Relaxed structures from a DFT study of these cases:
- bis(cyclopentadienyl)ruthenium adsorbed on a full inhibitor layer of acetic acid (bound by AcOH + NH2* → C2H3O2* + NH3; 4.3 per nm²) on amorphous Si3N4 with 4.3 NH2 and 4.3 NH per nm²
- the reaction N-H* + RuCp2 → N-Ru(C5H5)* + CpH (RuCp2 = bis(cyclopentadienyl)ruthenium) at a full inhibitor layer of acetic acid (bound by AcOH + NH2* → C2H3O2* + NH3; 4.3 per nm²) on amorphous Si3N4 with 4.3 NH2 and 4.3 NH per nm²
- the reaction [C2H3O2]* + RuCp2 → C5H5* + [C2H3O2]Ru(C5H5) (RuCp2 = bis(cyclopentadienyl)ruthenium) at a full inhibitor layer of acetic acid (bound by AcOH + NH2* → C2H3O2* + NH3; 4.3 per nm²) on amorphous Si3N4 with 4.3 NH2 and 4.3 NH per nm²
- bis(cyclopentadienyl)ruthenium adsorbed on a full inhibitor layer of acetic acid (bound by AcOH + NH2* → C2H3O2* + NH3; 4.3 per nm²), less one molecule per cell, on amorphous Si3N4 with 4.3 NH2 and 4.3 NH per nm²
- the reaction N-H* + RuCp2 → N-Ru(C5H5)* + CpH (RuCp2 = bis(cyclopentadienyl)ruthenium) at a full inhibitor layer of acetic acid (bound by AcOH + NH2* → C2H3O2* + NH3; 4.3 per nm²), less one molecule per cell, on amorphous Si3N4 with 4.3 NH2 and 4.3 NH per nm²
- the reaction [C2H3O2]* + RuCp2 → C5H5* + [C2H3O2]Ru(C5H5) (RuCp2 = bis(cyclopentadienyl)ruthenium) at a full inhibitor layer of acetic acid (bound by AcOH + NH2* → C2H3O2* + NH3; 4.3 per nm²), less one molecule per cell, on amorphous Si3N4 with 4.3 NH2 and 4.3 NH per nm²

They can include metastable forms and reference structures, such as a clean host or a free molecule. Learned potentials proposed many of the starting structures, and made any amorphous part.

A slab (C18H42N42O8RuSi31), relaxed in r2SCAN+rVV10 with the first 39 atoms held:
142
Lattice="10.7284 0 0 0.5929 10.8538 0 0 0 27.5" pbc="T T F"
H 2.188 4.547 6
H 5.754 2.33 6.18
H 10.494 4.261 6.169
H 3.997 7.335 6.398
H 6.981 8.052 6.417
H 3.483 2.948 6.589
H 6.258 10.457 6.727
H 5.228 4.859 6.786
Si 1.007 4.577 6.898
H 1.956 8.568 7.009
H 10.335 1.802 7.178
N 3.734 6.919 7.282
Si 5.192 1.868 7.478
N 3.711 2.662 7.536
N 8.811 6.255 7.483
H 2.967 10.382 7.474
N 5.474 0.144 7.553
H 8.732 0.884 7.605
H 11.187 8.916 7.608
N 0.959 6.191 7.706
Si 7.428 7.49 7.714
N 8.138 0.096 7.828
Si 4.791 5.75 7.882
Si 2.231 7.385 7.867
N 10.335 8.554 8.019
N 1.193 3.546 8.275
Si 10.277 6.88 8.401
N 3.258 10.443 8.433
Si 10.619 2.415 8.501
N 6.178 6.616 8.522
Si 6.697 0.455 8.707
N 6.376 2.136 8.839
Si 2.889 3.427 8.774
Si 9.291 9.658 8.783
Si 8.696 4.95 8.914
N 7.897 8.588 8.904
N 9.094 3.269 8.985
N 3.942 4.813 9.137
N 2.371 7.853 9.543
Si 2.252 0.793 9.613
N 0.533 1.146 9.573
Si 3.477 9.26 9.637
N 9.804 5.952 9.794
Si 7.496 3.036 9.851
N 7.272 4.749 9.887
N 3.072 2.261 9.989
N 4.973 8.631 10.005
Si 6.621 8.919 10.012
Si 6.409 6.198 10.215
N 7.091 10.525 10.341
N 9.638 10.534 10.312
Si 3.928 5.089 10.824
N 3.395 10.559 10.81
Si 10.518 0.272 10.907
Si 1.98 7.073 11.101
N 6.997 7.612 11.108
N 5.002 6.288 11.232
N 2.296 5.337 11.254
N 7.753 2.491 11.485
Si 10.048 5.729 11.46
Si 8.412 10.308 11.492
Si 3.665 2.452 11.598
N 4.663 3.789 11.61
Si 4.741 7.948 11.649
N 0.954 9.68 11.607
N 0.392 7.046 11.745
N 10.512 4.108 11.914
N 3.051 8.013 12.135
N 4.738 1.25 12.16
N 10.486 1.341 12.305
Si 1.456 4.248 12.338
N 8.971 8.842 12.332
Si 4.347 10.712 12.263
Si 9.39 2.726 12.449
Si 10.646 8.557 12.414
Si 6.432 1.736 12.483
H 4.907 4.107 12.544
N 8.716 6.013 12.507
Si 7.94 7.499 12.503
N 2.229 2.709 12.565
N 5.198 9.285 12.681
Si 2.134 9.363 12.834
N 7.228 0.267 12.875
H 6.13 9.502 13.009
Si 1.274 1.405 13.193
H 8.677 5.413 13.32
N 2.908 10.851 13.309
H 7.88 0.301 13.651
O 6.183 2.805 13.776
O 1.467 5.038 13.844
O 6.939 7.506 13.841
N 0.864 8.784 13.869
O 3.69 5.283 14.017
N 8.91 2.756 14.051
H 8.147 3.399 14.213
C 2.574 5.448 14.465
H 0.965 8.054 14.56
O 0.897 1.838 14.78
C 5.581 2.457 14.928
O 5.19 1.33 15.143
C 7.219 7.977 15.073
H 10.833 4.308 15.282
H 7.211 0.44 15.396
H 5.148 4.485 15.408
H 8.136 5.085 15.422
O 8.34 8.248 15.427
H 5.318 8.831 15.424
H 10.201 10.045 15.378
H 2.825 7.116 15.749
C 1.89 1.92 15.754
C 2.322 6.147 15.768
C 5.52 3.588 15.902
H 9.353 6.24 15.885
H 5.453 7.153 15.917
C 5.983 8.108 15.905
H 3.369 0.463 15.95
Ru 9.566 2.09 15.993
C 10.073 4.219 16.041
H 1.262 6.263 15.984
H 2.32 10.638 16.024
C 8.006 0.561 16.112
O 2.323 2.992 16.077
C 8.967 5.239 16.124
C 9.845 10.757 16.107
C 2.354 0.618 16.322
H 6.535 3.785 16.257
H 2.775 5.548 16.56
H 4.879 3.318 16.737
H 6.238 8.43 16.91
C 7.936 1.458 17.231
C 9.971 0.364 17.266
C 10.311 3.715 17.333
H 2.415 0.715 17.407
H 7.081 2.039 17.537
H 0.218 0.037 17.582
C 8.534 5.175 17.556
H 0.544 3.371 17.696
C 9.147 1.27 17.973
H 7.708 5.746 17.962
C 9.31 4.316 18.234
H 9.406 1.759 18.898
H 9.23 4.097 19.292

A slab (C13H36N42O8RuSi31), relaxed in r2SCAN+rVV10 with the first 39 atoms held:
131
Lattice="10.7284 0 0 0.5929 10.8538 0 0 0 27.5" pbc="T T F"
H 2.188 4.547 6
H 5.754 2.33 6.18
H 10.494 4.261 6.169
H 3.997 7.335 6.398
H 6.981 8.052 6.417
H 3.483 2.948 6.589
H 6.258 10.457 6.727
H 5.228 4.859 6.786
Si 1.007 4.577 6.898
H 1.956 8.568 7.009
H 10.335 1.802 7.178
N 3.734 6.919 7.282
Si 5.192 1.868 7.478
N 3.711 2.662 7.536
N 8.811 6.255 7.483
H 2.967 10.382 7.474
N 5.474 0.144 7.553
H 8.732 0.884 7.605
H 11.187 8.916 7.608
N 0.959 6.191 7.706
Si 7.428 7.49 7.714
N 8.138 0.096 7.828
Si 4.791 5.75 7.882
Si 2.231 7.385 7.867
N 10.335 8.554 8.019
N 1.193 3.546 8.275
Si 10.277 6.88 8.401
N 3.258 10.443 8.433
Si 10.619 2.415 8.501
N 6.178 6.616 8.522
Si 6.697 0.455 8.707
N 6.376 2.136 8.839
Si 2.889 3.427 8.774
Si 9.291 9.658 8.783
Si 8.696 4.95 8.914
N 7.897 8.588 8.904
N 9.094 3.269 8.985
N 3.942 4.813 9.137
N 2.371 7.853 9.543
Si 2.257 0.794 9.611
N 0.537 1.139 9.56
Si 3.48 9.26 9.638
Si 7.492 3.033 9.848
N 9.794 5.968 9.79
N 7.274 4.747 9.893
N 3.075 2.264 9.992
N 4.98 8.638 10.005
Si 6.63 8.926 10.018
Si 6.41 6.199 10.216
N 7.107 10.53 10.342
N 9.645 10.519 10.311
Si 3.926 5.091 10.828
N 3.399 10.561 10.809
Si 10.521 0.268 10.894
Si 1.984 7.081 11.109
N 6.994 7.614 11.118
N 5.001 6.289 11.231
N 2.302 5.347 11.278
Si 10.05 5.742 11.447
N 7.75 2.463 11.476
Si 8.432 10.311 11.507
Si 3.665 2.453 11.604
N 4.655 3.795 11.628
Si 4.749 7.951 11.645
N 0.954 9.687 11.622
N 0.396 7.054 11.746
N 10.519 4.103 11.816
N 3.06 8.026 12.134
N 4.734 1.248 12.168
N 10.481 1.363 12.265
Si 1.437 4.243 12.326
N 8.967 8.833 12.344
Si 4.347 10.708 12.267
Si 9.409 2.763 12.37
Si 10.646 8.561 12.429
Si 6.434 1.706 12.493
N 8.727 6.006 12.508
Si 7.939 7.489 12.517
N 2.224 2.712 12.563
H 4.915 4.108 12.559
N 5.209 9.28 12.693
Si 2.135 9.364 12.845
N 7.295 0.297 12.88
H 6.152 9.525 12.969
Si 1.267 1.399 13.154
N 2.317 0.002 13.307
H 8.705 5.396 13.317
O 6.207 2.769 13.788
H 8 10.739 13.799
O 1.305 4.953 13.859
O 6.997 7.402 13.892
N 0.869 8.786 13.88
N 9.009 3.031 13.997
H 8.073 3.404 14.098
O 3.489 5.372 14.162
C 2.343 5.411 14.56
H 0.979 8.072 14.586
O 0.79 1.769 14.719
C 5.584 2.37 14.927
C 6.829 8.207 14.964
O 5.282 1.218 15.13
H 4.898 7.347 15.242
O 7.506 9.183 15.171
H 5.921 4.375 15.618
H 4.268 3.78 15.732
C 1.681 1.767 15.815
Ru 9.702 2.405 15.777
C 5.726 7.717 15.847
C 5.314 3.505 15.856
C 1.948 5.956 15.9
H 0.891 6.215 15.935
H 3.299 10.815 15.874
O 2.275 2.766 16.106
H 2.576 6.807 16.158
H 1.585 10.645 16.287
C 1.873 0.417 16.418
H 6.095 6.872 16.436
H 5.418 8.512 16.521
H 2.125 5.163 16.631
H 7.183 1.468 16.704
H 5.451 3.178 16.885
H 7.758 4.14 16.912
C 8.105 1.918 17.039
C 8.41 3.314 17.143
H 9.345 0.102 17.488
H 2.155 0.515 17.463
C 9.264 1.178 17.472
C 9.767 3.424 17.621
H 10.307 4.343 17.793
C 10.261 2.11 17.872
H 0.516 1.877 18.249
